Relaxed surfaces of KMo2O5 (Immm)

Miller indices refer to the conventional cell with roughly a = 6.0 Å, b = 3.9 Å, c = 18.8 Å. A slab's termination, or an adsorbate's site, needn't be the most stable one. Unless it was free, the lattice is the bulk crystal's, which may come from another functional.

A (001) slab (4 K, 8 Mo and 20 O atoms, net moment 2.7 μB), relaxed in r2SCAN with the first 12 atoms held:
32
Lattice="3.9072 0 0 0 6.0659 0 0 0 33.044" pbc="T T F"
O 0 0 13.167
O 0 3.033 13.284
Mo 1.954 0 13.733
O 1.954 1.357 14.823
O 1.954 4.709 14.823
K 0 3.033 15.761
K 1.954 0 17.283
O 0 1.676 18.221
O 0 4.39 18.221
Mo 0 3.033 19.311
O 1.954 0 19.76
O 1.954 3.033 19.877
K 0 3.033 7.876
O 1.954 1.372 8.705
O 1.954 4.694 8.705
Mo 1.954 0 9.771
O 0 3.033 10.263
O 0 0 10.352
O 1.954 1.331 11.76
Mo 0 1.852 11.775
Mo 0 4.214 11.775
O 1.954 4.735 11.76
Mo 1.954 1.181 21.269
O 0 1.702 21.283
O 0 4.364 21.283
Mo 1.954 4.885 21.269
O 1.954 3.033 22.692
O 1.954 0 22.781
Mo 0 3.033 23.273
O 0 1.661 24.339
O 0 4.405 24.339
K 1.954 0 25.168
